Relaxed structures from a DFT study of these cases:
- the reaction BuPO3H2 → O2P(OH)Bu* + H* (by O-H scission; BuPO3H2 = butylphosphonic acid) on amorphous Al2O3 with 7.2 OH per nm²
- the reaction OH* + BuPO3H2 → O2P(OH)Bu* + H2O (BuPO3H2 = butylphosphonic acid) on amorphous Al2O3 with 7.2 OH per nm²
- butylphosphonic acid adsorbed on amorphous Al2O3 with 7.2 OH per nm²

They can include metastable forms and reference structures, such as a clean host or a free molecule. Learned potentials proposed many of the starting structures, and made any amorphous part.

A slab (Al36C4H25O64P), relaxed in r2SCAN+rVV10 with the first 52 atoms held:
130
Lattice="10.3634 0 0 -0.0736 10.699 0 0 0 35" pbc="T T F"
H 0.559 4.656 6
H 9.607 0.713 6.198
H 5.632 10.403 6.731
O 0.467 5.129 6.828
O 9.748 10.666 6.761
H 9.216 6.821 7.071
O 5.081 10.394 7.52
H 5.85 3.325 7.611
H 1.074 0.032 7.696
O 8.667 6.339 7.703
O 9.895 2.857 7.856
O 7.309 9.059 7.923
O 7.394 1.112 8.008
O 5.21 2.731 8.013
O 2.407 3.369 8.13
Al 9.449 4.684 8.081
Al 1.776 5.05 8.104
O 2.843 6.349 8.106
Al 8.641 10.293 8.097
O 1.708 0.529 8.281
Al 1.059 2.227 8.485
Al 5.694 1.061 8.626
O 7.882 4.029 8.639
O 9.609 8.793 8.656
Al 8.473 2.212 8.85
Al 5.698 9.097 8.78
Al 8.071 7.672 8.858
O 3.776 9.044 9.201
Al 3.864 3.176 9.336
O 0.419 4.942 9.326
O 9.387 0.712 9.424
Al 3.141 7.388 9.432
O 4.031 1.361 9.509
O 6.329 7.542 9.528
Al 2.936 10.63 9.5
O 5.972 10.427 9.972
Al 6.879 4.149 10.114
O 0.801 2.328 10.245
O 5.134 4.168 10.174
Al 10.305 8.272 10.16
O 1.593 7.613 10.329
O 9.011 7.104 10.36
O 7.605 2.534 10.503
O 2.728 4.054 10.619
Al 0.226 0.58 10.739
O 4.096 6.629 10.674
Al 0.954 4.024 10.782
O 1.936 10.629 10.955
O 7.274 5.504 11.122
Al 5.875 6.843 11.183
O 9.971 9.604 11.252
Al 4.009 4.947 11.604
Al 5.888 10.115 11.644
Al 8.889 5.93 11.716
O 10.063 4.545 11.956
Al 8.016 1.814 12.089
Al 2.004 7.282 12.072
O 9.735 1.313 12.204
O 6.367 8.442 12.207
O 4.385 10.55 12.497
O 6.877 0.557 12.584
O 2.478 5.654 12.564
O 5.234 5.977 12.619
O 0.303 7.451 12.665
Al 2.551 10.399 12.68
O 4.508 3.585 12.782
Al 10.103 9.145 12.903
O 2.768 8.536 13.053
O 7.653 3.097 13.217
O 2.296 1.451 13.302
O 8.645 5.963 13.512
O 0.899 10.243 13.522
Al 0.384 1.229 13.709
Al 3.521 2.549 13.782
Al 6.029 3.342 13.793
Al 9.632 4.383 13.841
Al 7.077 8.458 13.888
Al 5.364 0.223 14.036
O 8.824 8.629 13.963
Al 2.256 5.406 14.292
Al 5.167 6.133 14.324
O 0.174 2.89 14.39
Al 9.95 7.03 14.405
O 5.067 1.905 14.488
O 0.558 5.507 14.567
H 1.615 3.348 14.794
O 2.574 3.712 14.784
O 6.616 9.961 14.784
O 9.434 0.813 14.947
O 5.994 4.686 14.922
O 3.512 6.547 14.876
O 6.501 7.133 14.878
Al 2.865 8.334 14.915
O 3.89 9.991 14.908
O 1.016 8.038 15.142
O 8.645 4.181 15.4
Al 7.534 5.603 15.503
Al 9.18 2.497 15.69
Al 8.026 10.629 15.659
H 3.912 10.034 15.881
O 8.965 6.84 15.973
H 0.922 8.216 16.086
O 7.611 1.586 16.267
H 8.651 7.714 16.311
O 3.006 8.566 16.691
H 7.002 1.904 16.936
O 8.403 9.417 16.851
H 3.288 7.821 17.22
O 9.938 2.539 17.322
O 7.07 5.487 17.285
H 0.356 3.088 17.428
H 9.44 6.162 17.38
H 9.017 9.648 17.55
H 8.984 3.089 18.082
O 9.396 5.698 18.27
P 7.963 5.067 18.44
O 8.128 3.546 18.617
H 5.208 5.31 19.378
H 7.202 6.772 19.86
C 7.25 5.683 19.953
C 5.862 5.101 20.23
H 5.935 4.011 20.307
H 7.943 5.452 20.767
H 3.17 5.321 20.947
H 5.181 6.754 21.422
C 5.238 5.663 21.501
C 3.853 5.09 21.767
H 3.892 4.003 21.867
H 5.898 5.452 22.35
H 3.422 5.494 22.684

A slab (Al36C4H25O64P), relaxed in r2SCAN+rVV10 with the first 52 atoms held:
130
Lattice="10.3634 0 0 -0.0736 10.699 0 0 0 35" pbc="T T F"
H 0.559 4.656 6
H 9.607 0.713 6.198
H 5.632 10.403 6.731
O 0.467 5.129 6.828
O 9.748 10.666 6.761
H 9.216 6.821 7.071
O 5.081 10.394 7.52
H 5.85 3.325 7.611
H 1.074 0.032 7.696
O 8.667 6.339 7.703
O 9.895 2.857 7.856
O 7.309 9.059 7.923
O 7.394 1.112 8.008
O 5.21 2.731 8.013
O 2.407 3.369 8.13
Al 9.449 4.684 8.081
Al 1.776 5.05 8.104
O 2.843 6.349 8.106
Al 8.641 10.293 8.097
O 1.708 0.529 8.281
Al 1.059 2.227 8.485
Al 5.694 1.061 8.626
O 7.882 4.029 8.639
O 9.609 8.793 8.656
Al 8.473 2.212 8.85
Al 5.698 9.097 8.78
Al 8.071 7.672 8.858
O 3.776 9.044 9.201
Al 3.864 3.176 9.336
O 0.419 4.942 9.326
O 9.387 0.712 9.424
Al 3.141 7.388 9.432
O 4.031 1.361 9.509
O 6.329 7.542 9.528
Al 2.936 10.63 9.5
O 5.972 10.427 9.972
Al 6.879 4.149 10.114
O 0.801 2.328 10.245
O 5.134 4.168 10.174
Al 10.305 8.272 10.16
O 1.593 7.613 10.329
O 9.011 7.104 10.36
O 7.605 2.534 10.503
O 2.728 4.054 10.619
Al 0.226 0.58 10.739
O 4.096 6.629 10.674
Al 0.954 4.024 10.782
O 1.936 10.629 10.955
O 7.274 5.504 11.122
Al 5.875 6.843 11.183
O 9.971 9.604 11.252
Al 4.009 4.947 11.604
Al 5.904 10.119 11.648
Al 8.886 5.942 11.711
O 10.04 4.536 11.949
Al 8.036 1.816 12.078
Al 1.991 7.268 12.079
O 9.759 1.328 12.222
O 6.37 8.432 12.201
O 4.399 10.539 12.499
O 6.905 0.565 12.572
O 2.475 5.648 12.567
O 5.244 5.952 12.623
O 4.514 3.546 12.739
O 0.278 7.439 12.66
Al 2.563 10.39 12.683
Al 10.096 9.13 12.9
O 2.758 8.528 13.049
O 7.681 3.123 13.195
O 2.3 1.437 13.325
O 8.612 5.977 13.504
O 0.9 10.218 13.523
Al 0.425 1.198 13.712
Al 6.024 3.332 13.726
Al 3.496 2.591 13.825
Al 9.563 4.395 13.809
Al 7.064 8.437 13.886
O 8.808 8.669 13.975
Al 5.341 0.22 14.052
Al 2.246 5.35 14.307
Al 5.136 6.111 14.328
O 0.232 2.912 14.4
Al 9.945 7.019 14.428
O 5.085 1.913 14.483
O 0.525 5.481 14.526
H 1.173 3.27 14.674
O 2.609 3.729 14.795
O 6.605 9.947 14.764
O 5.955 4.638 14.945
O 3.494 6.551 14.873
O 6.477 7.107 14.868
Al 2.847 8.32 14.913
O 3.863 10.001 14.901
O 9.471 0.866 14.96
O 1.003 8.023 15.144
O 8.597 4.15 15.372
Al 7.572 5.656 15.522
Al 8.063 10.582 15.601
Al 9.104 2.487 15.761
O 8.952 6.811 15.947
H 3.853 10.046 15.875
H 0.885 8.223 16.083
O 7.604 1.503 16.263
H 5.681 3.754 16.352
H 8.702 7.651 16.389
H 6.825 1.85 16.718
O 2.983 8.582 16.687
O 8.484 9.399 16.801
O 5.846 3.333 17.248
H 3.366 7.88 17.211
O 6.99 5.559 17.276
H 1.695 6.012 17.324
O 9.796 2.684 17.399
H 2.124 4.302 17.421
H 4.186 5.624 17.419
H 0.177 3.288 17.486
H 8.872 9.684 17.629
C 2.144 5.251 17.966
H 8.772 3.221 18.105
P 6.701 4.345 18.133
C 3.583 5.594 18.333
O 7.919 3.606 18.691
H 3.636 6.596 18.775
H 1.518 5.16 18.858
H 3.981 3.581 18.975
C 4.178 4.598 19.323
C 5.686 4.762 19.555
H 5.936 5.79 19.833
H 3.669 4.703 20.285
H 6.02 4.117 20.37

A slab (Al36C4H25O64P), relaxed in r2SCAN+rVV10 with the first 52 atoms held:
130
Lattice="10.3634 0 0 -0.0736 10.699 0 0 0 35" pbc="T T F"
H 0.559 4.656 6
H 9.607 0.713 6.198
H 5.632 10.403 6.731
O 0.467 5.129 6.828
O 9.748 10.666 6.761
H 9.216 6.821 7.071
O 5.081 10.394 7.52
H 5.85 3.325 7.611
H 1.074 0.032 7.696
O 8.667 6.339 7.703
O 9.895 2.857 7.856
O 7.309 9.059 7.923
O 7.394 1.112 8.008
O 5.21 2.731 8.013
O 2.407 3.369 8.13
Al 9.449 4.684 8.081
Al 1.776 5.05 8.104
O 2.843 6.349 8.106
Al 8.641 10.293 8.097
O 1.708 0.529 8.281
Al 1.059 2.227 8.485
Al 5.694 1.061 8.626
O 7.882 4.029 8.639
O 9.609 8.793 8.656
Al 8.473 2.212 8.85
Al 5.698 9.097 8.78
Al 8.071 7.672 8.858
O 3.776 9.044 9.201
Al 3.864 3.176 9.336
O 0.419 4.942 9.326
O 9.387 0.712 9.424
Al 3.141 7.388 9.432
O 4.031 1.361 9.509
O 6.329 7.542 9.528
Al 2.936 10.63 9.5
O 5.972 10.427 9.972
Al 6.879 4.149 10.114
O 0.801 2.328 10.245
O 5.134 4.168 10.174
Al 10.305 8.272 10.16
O 1.593 7.613 10.329
O 9.011 7.104 10.36
O 7.605 2.534 10.503
O 2.728 4.054 10.619
Al 0.226 0.58 10.739
O 4.096 6.629 10.674
Al 0.954 4.024 10.782
O 1.936 10.629 10.955
O 7.274 5.504 11.122
Al 5.875 6.843 11.183
O 9.971 9.604 11.252
Al 4.009 4.947 11.604
Al 5.887 10.124 11.646
Al 8.888 5.935 11.708
O 10.077 4.573 11.964
Al 8.011 1.807 12.095
Al 1.992 7.282 12.072
O 9.737 1.312 12.208
O 6.366 8.445 12.189
O 2.459 5.646 12.543
O 4.385 10.547 12.513
O 6.91 0.524 12.58
O 5.237 5.962 12.608
O 0.306 7.465 12.706
Al 2.543 10.409 12.695
O 4.471 3.606 12.835
Al 10.097 9.159 12.901
O 2.781 8.528 13.04
O 7.585 3.085 13.202
O 2.279 1.461 13.277
O 8.641 5.965 13.509
O 0.894 10.243 13.541
Al 0.377 1.235 13.737
Al 3.483 2.545 13.818
Al 5.995 3.328 13.825
Al 9.723 4.406 13.84
Al 7.077 8.522 13.862
O 8.826 8.648 13.967
Al 5.297 0.205 14.078
Al 2.256 5.385 14.266
Al 5.149 6.137 14.306
O 0.17 2.908 14.363
O 5.028 1.894 14.511
Al 10.01 7.117 14.521
O 0.575 5.564 14.585
O 2.571 3.725 14.816
O 3.497 6.531 14.829
O 6.489 7.157 14.783
O 6.561 9.966 14.8
O 9.38 0.853 14.937
H 1.635 3.342 14.903
O 6.04 4.727 14.933
Al 2.88 8.319 14.88
O 3.753 10.013 14.927
Al 7.653 5.684 15.082
O 8.63 4.214 15.341
O 1.081 8.09 15.265
Al 9.107 2.53 15.666
Al 7.992 10.646 15.675
H 3.633 10.375 15.849
O 8.856 6.806 15.947
H 0.882 8.734 16.018
O 7.519 1.616 16.206
H 8.565 7.657 16.354
O 1.741 1.465 16.681
O 3.42 8.22 16.696
O 8.432 9.439 16.827
H 6.879 1.875 16.87
H 0.89 2.009 16.926
O 9.978 2.633 17.211
H 2.997 7.53 17.213
H 3.366 9.168 17.216
H 9.331 9.572 17.178
O 0.831 9.788 17.221
H 10.074 3.534 17.528
O 3.268 10.479 17.496
P 1.864 0.192 17.602
C 1.517 0.723 19.284
H 0.516 1.164 19.283
H 2.226 1.518 19.535
H 0.824 9.491 20
H 2.53 9.828 20.247
C 1.531 10.276 20.29
C 1.312 0.024 21.717
H 0.318 0.483 21.751
H 2.021 0.809 22.002
H 0.59 8.794 22.463
H 2.304 9.119 22.713
C 1.311 9.575 22.714
H 1.1 9.91 23.73

A slab (Al36C4H25O64P), relaxed in r2SCAN+rVV10 with the first 52 atoms held:
130
Lattice="10.3634 0 0 -0.0736 10.699 0 0 0 35" pbc="T T F"
H 0.559 4.656 6
H 9.607 0.713 6.198
H 5.632 10.403 6.731
O 0.467 5.129 6.828
O 9.748 10.666 6.761
H 9.216 6.821 7.071
O 5.081 10.394 7.52
H 5.85 3.325 7.611
H 1.074 0.032 7.696
O 8.667 6.339 7.703
O 9.895 2.857 7.856
O 7.309 9.059 7.923
O 7.394 1.112 8.008
O 5.21 2.731 8.013
O 2.407 3.369 8.13
Al 9.449 4.684 8.081
Al 1.776 5.05 8.104
O 2.843 6.349 8.106
Al 8.641 10.293 8.097
O 1.708 0.529 8.281
Al 1.059 2.227 8.485
Al 5.694 1.061 8.626
O 7.882 4.029 8.639
O 9.609 8.793 8.656
Al 8.473 2.212 8.85
Al 5.698 9.097 8.78
Al 8.071 7.672 8.858
O 3.776 9.044 9.201
Al 3.864 3.176 9.336
O 0.419 4.942 9.326
O 9.387 0.712 9.424
Al 3.141 7.388 9.432
O 4.031 1.361 9.509
O 6.329 7.542 9.528
Al 2.936 10.63 9.5
O 5.972 10.427 9.972
Al 6.879 4.149 10.114
O 0.801 2.328 10.245
O 5.134 4.168 10.174
Al 10.305 8.272 10.16
O 1.593 7.613 10.329
O 9.011 7.104 10.36
O 7.605 2.534 10.503
O 2.728 4.054 10.619
Al 0.226 0.58 10.739
O 4.096 6.629 10.674
Al 0.954 4.024 10.782
O 1.936 10.629 10.955
O 7.274 5.504 11.122
Al 5.875 6.843 11.183
O 9.971 9.604 11.252
Al 4.009 4.947 11.604
Al 5.904 10.112 11.643
Al 8.889 5.931 11.709
O 10.048 4.535 11.947
Al 8.024 1.83 12.092
Al 1.993 7.261 12.067
O 9.744 1.306 12.228
O 6.397 8.448 12.204
O 2.468 5.64 12.545
O 4.397 10.526 12.507
O 6.877 0.573 12.586
O 5.229 5.981 12.631
O 0.29 7.45 12.655
Al 2.558 10.403 12.672
O 4.531 3.551 12.758
Al 10.096 9.129 12.886
O 2.756 8.546 13.019
O 7.677 3.124 13.213
O 2.311 1.419 13.34
O 8.643 5.981 13.494
O 0.887 10.215 13.558
Al 0.399 1.208 13.728
Al 3.504 2.59 13.831
Al 6.034 3.354 13.784
Al 9.582 4.408 13.831
Al 7.093 8.454 13.893
Al 5.383 0.24 14.014
O 8.842 8.671 13.996
O 0.249 2.926 14.345
Al 2.266 5.335 14.285
Al 5.167 6.13 14.352
Al 9.947 7.025 14.427
O 5.077 1.899 14.504
O 0.563 5.528 14.538
H 1.179 3.262 14.663
O 2.62 3.729 14.789
O 3.477 6.581 14.816
Al 2.862 8.301 14.846
O 6.615 9.972 14.782
O 6.017 4.685 14.932
O 6.5 7.148 14.869
O 3.879 9.916 14.941
O 9.455 0.875 14.998
O 1.014 8.109 15.2
O 8.662 4.163 15.414
H 0.667 8.986 15.41
Al 7.556 5.605 15.578
Al 8.007 10.677 15.65
Al 9.192 2.526 15.864
O 8.965 6.799 15.94
H 3.861 10.149 15.879
O 7.578 1.611 16.276
H 8.724 7.616 16.401
H 6.806 1.943 16.735
O 3.052 8.391 16.768
O 8.325 9.505 16.925
H 3.879 7.768 17.096
H 2.263 8.016 17.174
O 10.183 2.411 17.267
H 4.448 4.328 17.314
O 7.014 5.622 17.296
O 4.834 6.879 17.331
H 2.978 2.337 17.416
H 8.921 9.804 17.617
H 0.067 3.208 17.735
H 4.64 1.865 17.797
H 7.208 8.392 17.943
C 3.786 2.459 18.14
P 6.071 6.509 18.098
C 4.167 3.926 18.291
H 3.291 4.5 18.613
O 6.841 7.791 18.629
H 6.206 3.631 18.916
H 3.456 2.033 19.091
C 5.306 4.133 19.289
C 5.66 5.599 19.587
H 4.825 6.114 20.07
H 5.048 3.647 20.236
H 6.514 5.652 20.265

A slab (Al36C4H25O64P), relaxed in r2SCAN+rVV10 with the first 52 atoms held:
130
Lattice="10.3634 0 0 -0.0736 10.699 0 0 0 35" pbc="T T F"
H 0.559 4.656 6
H 9.607 0.713 6.198
H 5.632 10.403 6.731
O 0.467 5.129 6.828
O 9.748 10.666 6.761
H 9.216 6.821 7.071
O 5.081 10.394 7.52
H 5.85 3.325 7.611
H 1.074 0.032 7.696
O 8.667 6.339 7.703
O 9.895 2.857 7.856
O 7.309 9.059 7.923
O 7.394 1.112 8.008
O 5.21 2.731 8.013
O 2.407 3.369 8.13
Al 9.449 4.684 8.081
Al 1.776 5.05 8.104
O 2.843 6.349 8.106
Al 8.641 10.293 8.097
O 1.708 0.529 8.281
Al 1.059 2.227 8.485
Al 5.694 1.061 8.626
O 7.882 4.029 8.639
O 9.609 8.793 8.656
Al 8.473 2.212 8.85
Al 5.698 9.097 8.78
Al 8.071 7.672 8.858
O 3.776 9.044 9.201
Al 3.864 3.176 9.336
O 0.419 4.942 9.326
O 9.387 0.712 9.424
Al 3.141 7.388 9.432
O 4.031 1.361 9.509
O 6.329 7.542 9.528
Al 2.936 10.63 9.5
O 5.972 10.427 9.972
Al 6.879 4.149 10.114
O 0.801 2.328 10.245
O 5.134 4.168 10.174
Al 10.305 8.272 10.16
O 1.593 7.613 10.329
O 9.011 7.104 10.36
O 7.605 2.534 10.503
O 2.728 4.054 10.619
Al 0.226 0.58 10.739
O 4.096 6.629 10.674
Al 0.954 4.024 10.782
O 1.936 10.629 10.955
O 7.274 5.504 11.122
Al 5.875 6.843 11.183
O 9.971 9.604 11.252
Al 4.009 4.947 11.604
Al 5.9 10.118 11.647
Al 8.886 5.941 11.712
O 10.042 4.537 11.95
Al 8.032 1.816 12.079
Al 1.995 7.27 12.08
O 9.756 1.328 12.222
O 6.369 8.434 12.199
O 4.395 10.538 12.501
O 6.899 0.564 12.573
O 2.476 5.648 12.564
O 5.243 5.953 12.624
O 4.51 3.547 12.741
O 0.281 7.44 12.66
Al 2.559 10.391 12.684
Al 10.095 9.131 12.899
O 2.76 8.53 13.052
O 7.675 3.121 13.194
O 2.299 1.436 13.325
O 8.615 5.974 13.507
O 0.896 10.22 13.524
Al 0.419 1.2 13.715
Al 6.02 3.332 13.726
Al 3.493 2.59 13.828
Al 9.575 4.395 13.81
Al 7.066 8.441 13.882
Al 5.341 0.221 14.049
O 8.809 8.669 13.968
Al 2.251 5.348 14.304
Al 5.138 6.112 14.329
O 0.237 2.91 14.402
Al 9.955 7.022 14.424
O 5.081 1.912 14.483
O 0.532 5.484 14.525
H 1.181 3.267 14.677
O 2.607 3.728 14.798
O 6.602 9.947 14.764
O 5.959 4.64 14.943
O 3.495 6.545 14.873
O 6.483 7.109 14.86
Al 2.859 8.32 14.919
O 3.868 9.998 14.91
O 9.459 0.872 14.961
O 1.011 8.026 15.144
O 8.605 4.152 15.365
Al 7.588 5.664 15.498
Al 8.05 10.592 15.605
Al 9.093 2.49 15.765
O 8.963 6.821 15.939
H 3.885 10.048 15.883
H 0.875 8.246 16.074
O 7.577 1.517 16.249
H 5.66 3.801 16.344
H 8.707 7.657 16.382
H 6.797 1.86 16.705
O 3.031 8.566 16.687
O 8.477 9.413 16.806
H 3.146 7.787 17.23
O 5.802 3.388 17.251
O 7.036 5.57 17.255
O 9.758 2.661 17.412
H 0.153 3.241 17.514
H 8.889 9.7 17.621
H 8.699 3.216 18.145
P 6.687 4.381 18.12
H 3.934 5.181 18.223
H 4.814 6.659 18.58
O 7.864 3.6 18.718
H 1.764 6.371 18.881
C 4.459 5.721 19.019
H 2.622 7.838 19.36
C 5.666 4.9 19.483
C 2.299 6.853 19.704
H 5.348 3.993 20.008
H 6.292 5.471 20.174
C 3.485 6.01 20.155
H 1.585 7.004 20.515
H 3.131 5.062 20.572
H 4.016 6.522 20.965

A slab (Al36C4H25O64P), relaxed in r2SCAN+rVV10 with the first 52 atoms held:
130
Lattice="10.3634 0 0 -0.0736 10.699 0 0 0 35" pbc="T T F"
H 0.559 4.656 6
H 9.607 0.713 6.198
H 5.632 10.403 6.731
O 0.467 5.129 6.828
O 9.748 10.666 6.761
H 9.216 6.821 7.071
O 5.081 10.394 7.52
H 5.85 3.325 7.611
H 1.074 0.032 7.696
O 8.667 6.339 7.703
O 9.895 2.857 7.856
O 7.309 9.059 7.923
O 7.394 1.112 8.008
O 5.21 2.731 8.013
O 2.407 3.369 8.13
Al 9.449 4.684 8.081
Al 1.776 5.05 8.104
O 2.843 6.349 8.106
Al 8.641 10.293 8.097
O 1.708 0.529 8.281
Al 1.059 2.227 8.485
Al 5.694 1.061 8.626
O 7.882 4.029 8.639
O 9.609 8.793 8.656
Al 8.473 2.212 8.85
Al 5.698 9.097 8.78
Al 8.071 7.672 8.858
O 3.776 9.044 9.201
Al 3.864 3.176 9.336
O 0.419 4.942 9.326
O 9.387 0.712 9.424
Al 3.141 7.388 9.432
O 4.031 1.361 9.509
O 6.329 7.542 9.528
Al 2.936 10.63 9.5
O 5.972 10.427 9.972
Al 6.879 4.149 10.114
O 0.801 2.328 10.245
O 5.134 4.168 10.174
Al 10.305 8.272 10.16
O 1.593 7.613 10.329
O 9.011 7.104 10.36
O 7.605 2.534 10.503
O 2.728 4.054 10.619
Al 0.226 0.58 10.739
O 4.096 6.629 10.674
Al 0.954 4.024 10.782
O 1.936 10.629 10.955
O 7.274 5.504 11.122
Al 5.875 6.843 11.183
O 9.971 9.604 11.252
Al 4.009 4.947 11.604
Al 8.882 5.938 11.691
Al 5.948 10.133 11.659
O 10.064 4.566 11.968
Al 8.07 1.782 12.069
Al 1.973 7.27 12.078
O 9.817 1.366 12.228
O 6.34 8.413 12.175
O 7.193 0.357 12.481
O 4.446 10.552 12.541
O 2.448 5.643 12.557
O 5.233 5.947 12.606
O 0.27 7.473 12.711
Al 2.559 10.392 12.717
O 4.48 3.568 12.795
Al 10.049 9.171 12.899
O 2.767 8.505 13.046
O 7.566 3.017 13.204
O 2.279 1.456 13.273
O 8.623 5.975 13.494
O 0.878 10.215 13.541
Al 0.431 1.204 13.756
Al 3.435 2.604 13.838
Al 5.971 3.294 13.8
Al 9.722 4.429 13.814
Al 7.019 8.538 13.833
O 8.773 8.683 13.987
Al 5.08 0.169 14.212
Al 2.261 5.353 14.297
Al 5.118 6.128 14.299
O 0.265 2.931 14.399
O 4.986 1.892 14.537
Al 9.962 7.102 14.486
O 0.556 5.569 14.568
H 1.215 3.252 14.74
O 2.579 3.746 14.825
O 6.464 7.157 14.771
O 6.447 9.98 14.782
O 3.459 10.131 14.849
O 9.359 0.918 14.923
O 6.034 4.713 14.907
O 3.483 6.55 14.85
Al 2.822 8.328 14.903
Al 7.62 5.672 15.046
O 8.629 4.196 15.279
O 0.996 8.092 15.26
H 2.925 0.01 15.456
Al 7.94 10.666 15.576
Al 9.043 2.536 15.72
O 8.824 6.778 15.934
H 0.768 8.555 16.086
O 1.873 0.765 16.199
O 7.492 1.608 16.218
H 8.517 7.621 16.331
O 3.309 8.358 16.673
O 8.352 9.475 16.77
H 6.841 1.859 16.876
H 3.486 7.48 17.016
H 3.899 2.226 17.138
O 9.832 2.77 17.283
H 5.853 3.742 17.348
H 10.171 3.655 17.433
H 2.294 8.929 17.387
H 9.001 9.697 17.443
P 1.759 0.309 17.639
O 1.435 9.467 17.767
H 0.129 1.793 17.943
H 3.954 10.592 18.102
C 3.854 2.049 18.218
O 0.599 0.958 18.419
C 5.844 3.607 18.435
C 3.317 0.641 18.475
H 5.891 1.435 18.51
H 3.159 2.795 18.618
C 5.237 2.262 18.822
H 6.865 3.714 18.805
H 5.252 4.427 18.848
H 3.182 0.449 19.543
H 5.187 2.177 19.912

A slab (Al36H14O61), relaxed in r2SCAN+rVV10 with the first 52 atoms held:
111
Lattice="10.3634 0 0 -0.0736 10.699 0 0 0 35" pbc="T T F"
H 0.559 4.656 6
H 9.607 0.713 6.198
H 5.632 10.403 6.731
O 0.467 5.129 6.828
O 9.748 10.666 6.761
H 9.216 6.821 7.071
O 5.081 10.394 7.52
H 5.85 3.325 7.611
H 1.074 0.032 7.696
O 8.667 6.339 7.703
O 9.895 2.857 7.856
O 7.309 9.059 7.923
O 7.394 1.112 8.008
O 5.21 2.731 8.013
O 2.407 3.369 8.13
Al 9.449 4.684 8.081
Al 1.776 5.05 8.104
O 2.843 6.349 8.106
Al 8.641 10.293 8.097
O 1.708 0.529 8.281
Al 1.059 2.227 8.485
Al 5.694 1.061 8.626
O 7.882 4.029 8.639
O 9.609 8.793 8.656
Al 8.473 2.212 8.85
Al 5.698 9.097 8.78
Al 8.071 7.672 8.858
O 3.776 9.044 9.201
Al 3.864 3.176 9.336
O 0.419 4.942 9.326
O 9.387 0.712 9.424
Al 3.141 7.388 9.432
O 4.031 1.361 9.509
O 6.329 7.542 9.528
Al 2.936 10.63 9.5
O 5.972 10.427 9.972
Al 6.879 4.149 10.114
O 0.801 2.328 10.245
O 5.134 4.168 10.174
Al 10.305 8.272 10.16
O 1.593 7.613 10.329
O 9.011 7.104 10.36
O 7.605 2.534 10.503
O 2.728 4.054 10.619
Al 0.226 0.58 10.739
O 4.096 6.629 10.674
Al 0.954 4.024 10.782
O 1.936 10.629 10.955
O 7.274 5.504 11.122
Al 5.875 6.843 11.183
O 9.971 9.604 11.252
Al 4.009 4.947 11.604
Al 5.887 10.123 11.643
Al 8.892 5.933 11.7
O 10.054 4.546 11.953
Al 8.015 1.817 12.088
Al 1.987 7.267 12.083
O 9.744 1.33 12.21
O 6.37 8.449 12.191
O 4.387 10.533 12.503
O 6.892 0.552 12.576
O 2.476 5.649 12.569
O 5.235 5.971 12.62
O 0.266 7.422 12.664
Al 2.551 10.396 12.689
O 4.512 3.569 12.771
Al 10.092 9.124 12.897
O 2.733 8.533 13.064
O 7.631 3.124 13.179
O 2.306 1.427 13.323
O 8.611 5.927 13.51
O 0.877 10.224 13.533
Al 0.396 1.204 13.711
Al 3.491 2.588 13.832
Al 6.011 3.333 13.783
Al 9.671 4.359 13.808
Al 7.06 8.505 13.871
Al 5.338 0.232 14.048
O 8.811 8.618 13.961
O 0.301 2.913 14.344
Al 2.266 5.353 14.312
Al 5.128 6.139 14.325
O 5.069 1.911 14.498
O 0.546 5.51 14.533
Al 9.956 7.037 14.459
H 1.246 3.25 14.659
O 2.62 3.737 14.8
O 6.488 7.144 14.806
O 6.614 9.989 14.787
O 9.395 0.92 14.92
O 6.045 4.714 14.918
O 3.491 6.565 14.879
Al 2.844 8.332 14.933
O 3.876 9.99 14.909
Al 7.641 5.627 15.093
O 0.981 8.041 15.174
O 8.654 4.135 15.342
Al 8.041 10.651 15.653
Al 9.168 2.51 15.862
O 8.853 6.739 15.941
H 3.88 10.057 15.881
H 0.844 8.341 16.082
H 8.569 7.584 16.346
O 7.606 1.559 16.36
O 3.001 8.607 16.692
O 8.481 9.416 16.791
H 6.998 1.771 17.067
O 10.114 2.462 17.291
H 3.081 7.86 17.283
H 0.325 3.186 17.532
H 8.98 9.668 17.57
